Relaxed structures: Ibam Ba2ZnAs2(010) on C2/c GdNbO4(110)

2 cells of Ba2ZnAs2(010) on 3 of GdNbO4(110), with [001] along [1-12]; the film is strained by +3.6% and +0.2% in the plane and −0.9% along its normal. The learned potential PET-MAD placed the film on the substrate, for up to three pairs of terminations. DFT then relaxed up to 6 Å on each side of the interface, with the rest of the substrate held and the rest of the film rigid, and the same atoms of each slab alone.

The interface (32 As, 32 Ba, 24 Gd, 24 Nb, 96 O and 16 Zn atoms), relaxed in r2SCAN+rVV10:
224
Lattice="2.7464 6.1138 0 -12.5386 6.1138 0 0 0 57.6" pbc="T T F"
O -8.545 6.082 6.894
O -3.45 6.082 6.894
O 1.645 6.082 6.894
Gd -4.9 4.344 7.36
Gd 0.195 4.344 7.36
Gd -7.248 10.458 7.36
O -4.074 2.259 7.471
O -11.518 8.373 7.471
O -6.423 8.373 7.471
O -1.444 2.837 7.805
O -8.887 8.951 7.805
O -3.793 8.951 7.805
Nb -0.137 0.909 8.141
Nb -7.58 7.023 8.141
Nb -2.485 7.023 8.141
O -11.328 5.699 8.47
O -6.233 5.699 8.47
O -1.138 5.699 8.47
O -8.88 4.39 9.146
O -3.785 4.39 9.146
O 1.31 4.39 9.146
Nb -2.581 2.932 9.316
Nb -10.025 9.046 9.316
Nb -4.93 9.046 9.316
O -1.244 1.056 9.73
O -8.688 7.17 9.73
O -3.593 7.17 9.73
O -11.19 7.806 10.187
O -6.095 7.806 10.187
O -1 7.806 10.187
O -6.491 3.663 10.541
O -1.396 3.663 10.541
O -8.84 9.777 10.541
Gd -10.284 5.662 10.588
Gd -5.189 5.662 10.588
Gd -0.094 5.662 10.588
Gd -0.264 2.081 11.789
O -4.057 4.053 11.824
O 1.038 4.053 11.824
Gd -7.708 8.195 11.789
Gd -2.613 8.195 11.789
O -6.405 10.166 11.824
O -11.866 6.012 12.222
O -6.771 6.012 12.222
O -1.676 6.012 12.222
O -9.319 6.646 12.528
O -4.224 6.646 12.528
O 0.871 6.646 12.528
Nb -7.922 4.708 13.036
Nb -2.827 4.708 13.036
Nb -10.271 10.822 13.036
O -6.728 3.315 13.297
O -1.633 3.315 13.297
O -9.077 9.428 13.297
O -4.219 2.101 13.794
O 0.876 2.101 13.794
O -6.568 8.215 13.794
Nb -10.469 6.822 14.055
Nb -5.374 6.822 14.055
Nb -0.279 6.822 14.055
O -9.073 4.883 14.563
O -3.978 4.883 14.563
O 1.117 4.883 14.563
O -6.525 5.518 14.869
O -1.43 5.518 14.869
O -8.874 11.632 14.869
O -1.832 1.371 15.307
Gd -5.573 3.333 15.32
Gd -0.478 3.333 15.32
O -9.276 7.485 15.307
O -4.181 7.485 15.307
Gd -7.922 9.447 15.32
O 0.677 1.738 16.566
Gd -8.121 5.891 16.553
Gd -3.026 5.891 16.553
Gd 2.069 5.891 16.553
O -6.767 7.852 16.566
O -1.672 7.852 16.566
O -7.169 3.706 17.005
O -2.074 3.706 17.005
O -9.518 9.82 17.005
O -4.621 4.34 17.311
O 0.474 4.341 17.311
O -6.97 10.454 17.311
Nb -3.225 2.402 17.819
Nb -10.668 8.516 17.819
Nb -5.573 8.516 17.819
O -2.031 1.009 18.08
O -9.475 7.122 18.08
O -4.38 7.122 18.08
O -12.061 5.909 18.577
O -6.966 5.909 18.577
O -1.871 5.909 18.577
Nb -5.772 4.516 18.838
Nb -0.677 4.516 18.838
Nb -8.121 10.63 18.838
O -4.375 2.577 19.346
O 0.72 2.577 19.346
O -6.724 8.691 19.346
O -1.828 3.212 19.652
O -9.271 9.326 19.652
O -4.176 9.326 19.652
Gd -0.881 1.024 20.099
O -9.666 5.176 20.08
O -4.576 5.18 20.083
O 0.524 5.18 20.07
Gd -8.309 7.142 20.115
Gd -3.239 7.141 20.111
Gd -3.434 3.56 21.318
Gd -10.856 9.691 21.319
Gd -5.757 9.709 21.35
O -7.164 5.55 21.378
O -2.126 5.552 21.389
O -9.524 11.662 21.362
O -2.485 1.397 21.76
O -9.907 7.535 21.779
O -4.833 7.531 21.768
O 0.097 2.011 22.11
O -7.365 8.204 22.099
O -2.264 8.126 22.215
Nb -5.956 6.237 22.626
Nb -11.099 6.279 22.601
Nb -0.918 6.261 22.614
O -4.857 4.727 22.833
O 0.251 4.815 22.768
O -9.888 4.886 22.825
O -2.295 3.532 23.365
O -9.774 9.692 23.402
O -4.717 9.65 23.521
Nb -1.032 2.15 23.667
Nb -8.482 8.325 23.659
Nb -3.439 8.295 23.75
O -12.246 6.408 24.134
O -7.176 6.454 24.061
O -1.978 6.33 24.202
O -4.496 6.865 24.352
O 0.536 6.978 24.44
O -9.681 7.085 24.49
Gd -3.536 4.742 24.675
Gd 1.422 4.863 24.671
Gd -8.76 4.984 24.763
O 0.067 2.963 24.886
O -7.515 9.242 24.938
O -5.173 2.979 25.113
Ba -1.314 7.072 26.738
Ba -11.598 7.482 26.764
As -2.494 3.781 27.362
Ba -5.725 4.641 27.419
Ba -7.952 8.974 27.427
As 1.736 4.953 27.56
As -8.832 5.718 27.671
As -4.766 7.86 27.875
Zn -0.4 4.183 28.617
Zn -1.502 0.748 29.14
Zn -5.417 9.891 29.233
Zn -6.415 6.987 29.529
As 0.275 1.996 30.212
As -0.765 6.199 30.388
As -6.15 4.771 30.616
Ba -2.795 3.455 30.701
As -7.357 9.011 30.66
Ba -9.359 6.31 30.87
Ba -10.351 10.524 30.917
Ba -3.692 7.637 30.963
Ba 0.191 1.832 33.869
Ba -6.078 4.889 33.869
Ba -0.876 6.085 33.872
Ba -7.146 9.142 33.872
As -2.919 3.397 34.272
As -9.188 6.454 34.272
As -4.041 7.578 34.273
As -10.311 10.635 34.273
Zn -4.852 2.43 35.68
Zn -11.121 5.487 35.68
Zn -3.476 5.486 35.747
Zn -9.745 8.543 35.747
As -5.41 4.522 37.152
As -1.541 6.454 37.152
As -11.68 7.579 37.152
As -7.81 9.511 37.152
Ba -2.247 3.026 37.555
Ba 1.566 4.891 37.554
Ba -8.517 6.083 37.555
Ba -4.704 7.948 37.554
Ba -5.384 4.556 40.532
Ba -1.57 6.418 40.53
Ba -11.654 7.613 40.532
Ba -7.84 9.475 40.53
As -2.28 2.993 40.934
As 1.589 4.925 40.933
As -8.549 6.05 40.934
As -4.68 7.982 40.933
Zn -0.344 3.958 42.34
Zn -6.613 7.015 42.34
Zn -1.715 0.901 42.407
Zn -7.984 3.958 42.407
As 0.221 1.869 43.812
As -6.049 4.926 43.812
As -0.903 6.051 43.812
As -7.172 9.108 43.812
Ba -2.942 3.363 44.215
Ba -9.211 6.42 44.215
Ba -4.009 7.612 44.215
Ba -10.278 10.669 44.215
Ba 0.17 1.847 47.153
Ba -6.099 4.904 47.153
Ba -0.86 6.071 47.159
Ba -7.129 9.128 47.159
As -2.89 3.376 47.59
As -9.159 6.432 47.59
As -4.072 7.597 47.59
As -10.341 10.654 47.59
Zn -4.856 2.432 48.911
Zn -11.125 5.489 48.911
Zn -3.478 5.487 48.996
Zn -9.748 8.543 48.996
As -5.425 4.533 50.396
As -1.533 6.442 50.397
As -11.695 7.59 50.396
As -7.803 9.499 50.397
Ba -2.382 3.074 50.833
Ba 1.693 4.838 50.835
Ba -8.651 6.131 50.833
Ba -4.576 7.895 50.835

The strained slab of Ibam Ba2ZnAs2(010) alone (32 As, 32 Ba and 16 Zn atoms), relaxed in r2SCAN+rVV10:
80
Lattice="2.7464 6.1138 0 -12.5386 6.1138 0 0 0 38.4" pbc="T T F"
Ba -5.436 4.636 7.41
Ba -1.394 6.403 7.41
Ba -11.705 7.693 7.41
Ba -7.663 9.46 7.41
As -2.251 3.052 7.822
As 1.69 4.933 7.822
As -8.52 6.109 7.822
As -4.579 7.99 7.822
Zn -0.28 3.992 9.22
Zn -6.549 7.049 9.22
Zn -1.654 0.936 9.296
Zn -7.923 3.993 9.296
As 0.308 1.88 10.649
As -5.962 4.937 10.649
As -0.868 6.104 10.65
As -7.138 9.161 10.65
Ba -2.897 3.405 11.055
Ba -9.166 6.462 11.055
Ba -3.933 7.637 11.055
Ba -10.202 10.694 11.055
Ba 0.252 1.864 14.026
Ba -6.017 4.921 14.026
Ba -0.816 6.117 14.029
Ba -7.085 9.174 14.029
As -2.858 3.429 14.429
As -9.127 6.486 14.429
As -3.981 7.61 14.43
As -10.25 10.667 14.43
Zn -4.791 2.461 15.837
Zn -11.06 5.518 15.837
Zn -3.416 5.518 15.904
Zn -9.685 8.575 15.904
As -5.35 4.554 17.309
As -1.48 6.486 17.308
As -11.619 7.611 17.309
As -7.75 9.542 17.308
Ba -2.187 3.058 17.712
Ba 1.626 4.923 17.711
Ba -8.456 6.115 17.712
Ba -4.643 7.98 17.711
Ba -5.324 4.588 20.689
Ba -1.51 6.449 20.686
Ba -11.593 7.645 20.689
Ba -7.779 9.506 20.686
As -2.219 3.025 21.09
As 1.65 4.957 21.09
As -8.489 6.082 21.09
As -4.619 8.014 21.09
Zn -0.283 3.99 22.497
Zn -6.552 7.047 22.497
Zn -1.654 0.932 22.564
Zn -7.923 3.989 22.564
As 0.281 1.9 23.969
As -5.988 4.957 23.969
As -0.842 6.082 23.969
As -7.111 9.139 23.969
Ba -2.881 3.395 24.371
Ba -9.151 6.452 24.371
Ba -3.948 7.643 24.372
Ba -10.218 10.7 24.372
Ba 0.231 1.879 27.31
Ba -6.039 4.936 27.31
Ba -0.799 6.102 27.316
Ba -7.068 9.159 27.316
As -2.829 3.407 27.747
As -9.099 6.464 27.747
As -4.011 7.628 27.747
As -10.281 10.685 27.747
Zn -4.795 2.463 29.068
Zn -11.064 5.52 29.068
Zn -3.418 5.518 29.153
Zn -9.687 8.575 29.153
As -5.365 4.565 30.552
As -1.473 6.474 30.554
As -11.634 7.622 30.552
As -7.742 9.53 30.554
Ba -2.321 3.105 30.99
Ba 1.754 4.87 30.992
Ba -8.591 6.162 30.99
Ba -4.516 7.927 30.992
